Relaxed structures from a DFT study of HCO adsorbed on Si-terminated MnP-type RhSi(011) (axes b < a < c)

They can include metastable forms and reference structures, such as a clean host or a free molecule. Learned potentials proposed many of the starting structures, and made any amorphous part.

A slab (CHORh48Si48), relaxed in rev-vdW-DF2 with the first 48 atoms held:
99
Lattice="13.2151 0 0 -5.5688 11.9845 0 0 0 22.5" pbc="T T F"
Si 12.645 1.027 6
Si 5.431 1.414 6
Si 7.949 4.023 6
Si 0.735 4.41 6
Si 3.253 7.019 6
Si 9.255 7.406 6
Si -1.443 10.016 6
Si 4.559 10.403 6
Rh 10.353 0.718 6.726
Rh 1.421 2.201 6.726
Rh 5.657 3.714 6.726
Rh 9.94 5.197 6.726
Rh 0.961 6.71 6.726
Rh 5.244 8.194 6.726
Rh -3.735 9.707 6.726
Rh 0.548 11.19 6.726
Rh 3.475 0.243 6.992
Rh 7.711 1.756 6.992
Rh -1.221 3.239 6.992
Rh 3.015 4.752 6.992
Rh 7.298 6.235 6.992
Rh -1.681 7.748 6.992
Rh 2.602 9.231 6.992
Rh 6.838 10.744 6.992
Si 3.701 2.543 7.718
Si 9.702 2.93 7.718
Si -0.995 5.539 7.718
Si 5.006 5.926 7.718
Si 7.524 8.535 7.718
Si 0.31 8.922 7.718
Si 2.828 11.531 7.718
Si -4.386 11.918 7.718
Si 0.161 2.173 8.795
Si 6.162 2.559 8.795
Si 8.68 5.169 8.795
Si 1.466 5.556 8.795
Si 3.984 8.165 8.795
Si -3.23 8.552 8.795
Si -0.712 11.161 8.795
Si 5.289 11.548 8.795
Rh 6.848 0.35 9.521
Rh 11.084 1.863 9.521
Rh 2.152 3.346 9.521
Rh 6.388 4.859 9.521
Rh -2.544 6.343 9.521
Rh 1.692 7.856 9.521
Rh 5.975 9.339 9.521
Rh -3.004 10.852 9.521
Rh 4.227 1.399 9.734
Rh -0.472 4.388 9.731
Rh 3.748 5.916 9.735
Rh 8.045 7.388 9.737
Rh -0.947 8.916 9.736
Rh 3.348 10.378 9.729
Rh 7.569 11.909 9.733
Rh 8.438 2.91 9.781
Si 9.129 0.697 10.464
Si 1.932 1.083 10.478
Si 4.433 3.704 10.48
Si 10.464 4.08 10.473
Si -0.263 6.701 10.484
Si 5.754 7.076 10.492
Si 8.249 9.698 10.482
Si 1.072 10.062 10.485
Si 5.635 0.431 11.63
Si 11.7 0.798 11.661
Si 0.931 3.462 11.663
Si 7.012 3.831 11.651
Si 9.443 6.466 11.667
Si 2.322 6.791 11.67
Si 4.732 9.46 11.668
Si -2.388 9.783 11.661
Rh 3.324 0.17 12.257
Rh -1.367 3.162 12.268
Rh 3.028 4.57 12.261
Rh 7.147 6.173 12.287
Rh -1.674 7.576 12.268
Rh 2.439 9.15 12.297
Rh 6.827 10.58 12.259
Rh 7.629 1.619 12.395
Rh 0.721 1.169 12.497
Rh 5.022 2.641 12.529
Rh 9.245 4.155 12.478
Rh 0.328 5.635 12.502
Rh 4.546 7.162 12.513
Rh 8.835 8.643 12.505
Rh -0.155 10.15 12.472
Rh 4.098 11.642 12.479
Si 2.721 2.338 13.042
Si -1.98 5.342 13.03
Si 6.533 8.351 13.048
Si -4.149 10.944 13.04
Si 9.973 1.941 13.057
Si 5.245 4.954 13.057
Si 0.551 7.938 13.06
Si 1.832 11.277 13.209
C 7.08 1.409 14.265
O 7.033 0.206 14.755
H 6.884 2.205 15.005

A slab (CHORh48Si48), relaxed in rev-vdW-DF2 with the first 48 atoms held:
99
Lattice="13.2151 0 0 -5.5688 11.9845 0 0 0 22.5" pbc="T T F"
Si 12.645 1.027 6
Si 5.431 1.414 6
Si 7.949 4.023 6
Si 0.735 4.41 6
Si 3.253 7.019 6
Si 9.255 7.406 6
Si -1.443 10.016 6
Si 4.559 10.403 6
Rh 10.353 0.718 6.726
Rh 1.421 2.201 6.726
Rh 5.657 3.714 6.726
Rh 9.94 5.197 6.726
Rh 0.961 6.71 6.726
Rh 5.244 8.194 6.726
Rh -3.735 9.707 6.726
Rh 0.548 11.19 6.726
Rh 3.475 0.243 6.992
Rh 7.711 1.756 6.992
Rh -1.221 3.239 6.992
Rh 3.015 4.752 6.992
Rh 7.298 6.235 6.992
Rh -1.681 7.748 6.992
Rh 2.602 9.231 6.992
Rh 6.838 10.744 6.992
Si 3.701 2.543 7.718
Si 9.702 2.93 7.718
Si -0.995 5.539 7.718
Si 5.006 5.926 7.718
Si 7.524 8.535 7.718
Si 0.31 8.922 7.718
Si 2.828 11.531 7.718
Si -4.386 11.918 7.718
Si 0.161 2.173 8.795
Si 6.162 2.559 8.795
Si 8.68 5.169 8.795
Si 1.466 5.556 8.795
Si 3.984 8.165 8.795
Si -3.23 8.552 8.795
Si -0.712 11.161 8.795
Si 5.289 11.548 8.795
Rh 6.848 0.35 9.521
Rh 11.084 1.863 9.521
Rh 2.152 3.346 9.521
Rh 6.388 4.859 9.521
Rh -2.544 6.343 9.521
Rh 1.692 7.856 9.521
Rh 5.975 9.339 9.521
Rh -3.004 10.852 9.521
Rh 4.222 1.393 9.733
Rh 8.442 2.935 9.718
Rh -0.475 4.39 9.73
Rh 3.746 5.918 9.733
Rh 8.046 7.388 9.733
Rh -0.947 8.912 9.735
Rh 7.566 11.903 9.73
Rh 3.374 10.417 9.795
Si 9.121 0.751 10.443
Si 1.926 1.082 10.478
Si 4.427 3.703 10.478
Si 10.451 4.079 10.491
Si -0.268 6.7 10.482
Si 5.756 7.064 10.48
Si 8.25 9.696 10.484
Si 1.063 10.06 10.508
Si 11.68 0.81 11.644
Si 5.614 0.445 11.662
Si 0.911 3.456 11.662
Si 7.01 3.767 11.659
Si 9.443 6.447 11.668
Si 2.309 6.789 11.671
Si 4.733 9.376 11.655
Si -2.383 9.777 11.664
Rh 7.733 1.542 12.219
Rh 3.308 0.164 12.259
Rh -1.392 3.159 12.263
Rh 3.015 4.567 12.26
Rh 7.141 6.142 12.255
Rh -1.686 7.565 12.264
Rh 2.429 9.134 12.327
Rh 6.822 10.556 12.269
Rh 0.704 1.162 12.494
Rh 5.017 2.62 12.489
Rh 9.224 4.152 12.504
Rh 0.31 5.625 12.494
Rh 4.542 7.129 12.509
Rh 8.835 8.626 12.5
Rh -0.165 10.152 12.515
Rh 4.148 11.511 12.492
Si 2.705 2.338 13.036
Si 5.248 4.92 13.044
Si 6.545 8.307 13.049
Si -4.163 10.937 13.027
Si -1.989 5.322 13.06
Si 0.536 7.924 13.057
Si 1.818 11.34 13.091
Si 9.914 1.979 13.156
C 4.676 11.886 14.34
O 10.284 1.132 14.736
H 4.911 11.141 15.121

A slab (CHORh48Si48), relaxed in rev-vdW-DF2 with the first 48 atoms held:
99
Lattice="13.2151 0 0 -5.5688 11.9845 0 0 0 22.5" pbc="T T F"
Si 12.645 1.027 6
Si 5.431 1.414 6
Si 7.949 4.023 6
Si 0.735 4.41 6
Si 3.253 7.019 6
Si 9.255 7.406 6
Si -1.443 10.016 6
Si 4.559 10.403 6
Rh 10.353 0.718 6.726
Rh 1.421 2.201 6.726
Rh 5.657 3.714 6.726
Rh 9.94 5.197 6.726
Rh 0.961 6.71 6.726
Rh 5.244 8.194 6.726
Rh -3.735 9.707 6.726
Rh 0.548 11.19 6.726
Rh 3.475 0.243 6.992
Rh 7.711 1.756 6.992
Rh -1.221 3.239 6.992
Rh 3.015 4.752 6.992
Rh 7.298 6.235 6.992
Rh -1.681 7.748 6.992
Rh 2.602 9.231 6.992
Rh 6.838 10.744 6.992
Si 3.701 2.543 7.718
Si 9.702 2.93 7.718
Si -0.995 5.539 7.718
Si 5.006 5.926 7.718
Si 7.524 8.535 7.718
Si 0.31 8.922 7.718
Si 2.828 11.531 7.718
Si -4.386 11.918 7.718
Si 0.161 2.173 8.795
Si 6.162 2.559 8.795
Si 8.68 5.169 8.795
Si 1.466 5.556 8.795
Si 3.984 8.165 8.795
Si -3.23 8.552 8.795
Si -0.712 11.161 8.795
Si 5.289 11.548 8.795
Rh 6.848 0.35 9.521
Rh 11.084 1.863 9.521
Rh 2.152 3.346 9.521
Rh 6.388 4.859 9.521
Rh -2.544 6.343 9.521
Rh 1.692 7.856 9.521
Rh 5.975 9.339 9.521
Rh -3.004 10.852 9.521
Rh 4.217 1.374 9.711
Rh 8.441 2.924 9.727
Rh -0.47 4.389 9.731
Rh 3.743 5.927 9.722
Rh 8.043 7.383 9.745
Rh -0.952 8.914 9.727
Rh 3.353 10.383 9.734
Rh 7.583 11.922 9.75
Si 4.429 3.722 10.402
Si 9.133 0.709 10.474
Si 1.943 1.087 10.528
Si 10.444 4.083 10.48
Si -0.272 6.701 10.469
Si 5.771 7.054 10.495
Si 8.255 9.698 10.491
Si 1.061 10.059 10.484
Si 5.612 0.403 11.643
Si 2.309 6.805 11.639
Si 11.741 0.8 11.683
Si 0.945 3.415 11.674
Si 6.968 3.811 11.708
Si 9.404 6.454 11.681
Si 4.758 9.455 11.672
Si -2.382 9.796 11.674
Rh 2.971 4.582 12.14
Rh 7.71 1.572 12.226
Rh -1.685 7.567 12.249
Rh 3.311 0.168 12.296
Rh 5.011 2.573 12.291
Rh -1.377 3.171 12.253
Rh 7.104 6.13 12.325
Rh 2.454 9.156 12.268
Rh 6.853 10.575 12.279
Rh 9.227 4.16 12.501
Rh 0.325 5.633 12.476
Rh 4.53 7.141 12.467
Rh 8.839 8.636 12.507
Rh -0.146 10.14 12.513
Rh 4.153 11.633 12.497
Rh 0.752 1.21 12.556
Si 9.939 1.952 13.023
Si -1.986 5.34 13.03
Si 0.547 7.929 13.04
Si 1.854 11.332 13.043
Si 6.527 8.318 13.062
Si -4.139 10.944 13.079
Si 5.123 4.881 13.234
Si 2.813 2.396 13.301
C 3.044 4.031 14.254
O 4.327 4.46 14.7
H 2.255 4.46 14.884

A slab (CHORh48Si48), relaxed in rev-vdW-DF2 with the first 48 atoms held:
99
Lattice="13.2151 0 0 -5.5688 11.9845 0 0 0 22.5" pbc="T T F"
Si 12.645 1.027 6
Si 5.431 1.414 6
Si 7.949 4.023 6
Si 0.735 4.41 6
Si 3.253 7.019 6
Si 9.255 7.406 6
Si -1.443 10.016 6
Si 4.559 10.403 6
Rh 10.353 0.718 6.726
Rh 1.421 2.201 6.726
Rh 5.657 3.714 6.726
Rh 9.94 5.197 6.726
Rh 0.961 6.71 6.726
Rh 5.244 8.194 6.726
Rh -3.735 9.707 6.726
Rh 0.548 11.19 6.726
Rh 3.475 0.243 6.992
Rh 7.711 1.756 6.992
Rh -1.221 3.239 6.992
Rh 3.015 4.752 6.992
Rh 7.298 6.235 6.992
Rh -1.681 7.748 6.992
Rh 2.602 9.231 6.992
Rh 6.838 10.744 6.992
Si 3.701 2.543 7.718
Si 9.702 2.93 7.718
Si -0.995 5.539 7.718
Si 5.006 5.926 7.718
Si 7.524 8.535 7.718
Si 0.31 8.922 7.718
Si 2.828 11.531 7.718
Si -4.386 11.918 7.718
Si 0.161 2.173 8.795
Si 6.162 2.559 8.795
Si 8.68 5.169 8.795
Si 1.466 5.556 8.795
Si 3.984 8.165 8.795
Si -3.23 8.552 8.795
Si -0.712 11.161 8.795
Si 5.289 11.548 8.795
Rh 6.848 0.35 9.521
Rh 11.084 1.863 9.521
Rh 2.152 3.346 9.521
Rh 6.388 4.859 9.521
Rh -2.544 6.343 9.521
Rh 1.692 7.856 9.521
Rh 5.975 9.339 9.521
Rh -3.004 10.852 9.521
Rh 8.438 2.915 9.741
Rh -0.477 4.39 9.727
Rh 3.741 5.916 9.722
Rh 8.045 7.388 9.736
Rh -0.949 8.917 9.731
Rh 3.349 10.386 9.735
Rh 7.57 11.909 9.729
Rh 4.226 1.394 9.752
Si 9.125 0.707 10.495
Si 1.936 1.084 10.498
Si 4.416 3.717 10.466
Si 10.445 4.082 10.473
Si -0.269 6.7 10.477
Si 5.75 7.071 10.478
Si 8.262 9.701 10.477
Si 1.06 10.061 10.483
Si 5.657 0.44 11.613
Si 0.913 3.454 11.637
Si 11.709 0.789 11.658
Si 6.975 3.76 11.68
Si 9.43 6.458 11.665
Si 2.314 6.776 11.654
Si 4.743 9.446 11.668
Si -2.373 9.82 11.676
Rh 3.005 4.555 12.233
Rh 7.715 1.569 12.297
Rh -1.38 3.163 12.25
Rh 7.124 6.131 12.255
Rh -1.683 7.578 12.254
Rh 2.446 9.147 12.266
Rh 6.847 10.564 12.251
Rh 3.387 0.184 12.402
Rh 0.732 1.179 12.493
Rh 4.979 2.559 12.505
Rh 9.23 4.16 12.485
Rh 0.315 5.63 12.497
Rh 4.541 7.142 12.495
Rh 8.845 8.64 12.493
Rh -0.141 10.158 12.517
Rh 4.153 11.622 12.511
Si 9.944 1.951 13.04
Si -1.989 5.342 13.03
Si 0.546 7.933 13.036
Si 6.543 8.32 13.031
Si 5.213 4.898 13.065
Si -4.145 10.951 13.068
Si 1.855 11.32 13.063
Si 2.591 2.463 13.265
C 4.167 1.173 14.062
H 4.938 0.691 14.681
O 3.248 1.872 14.786
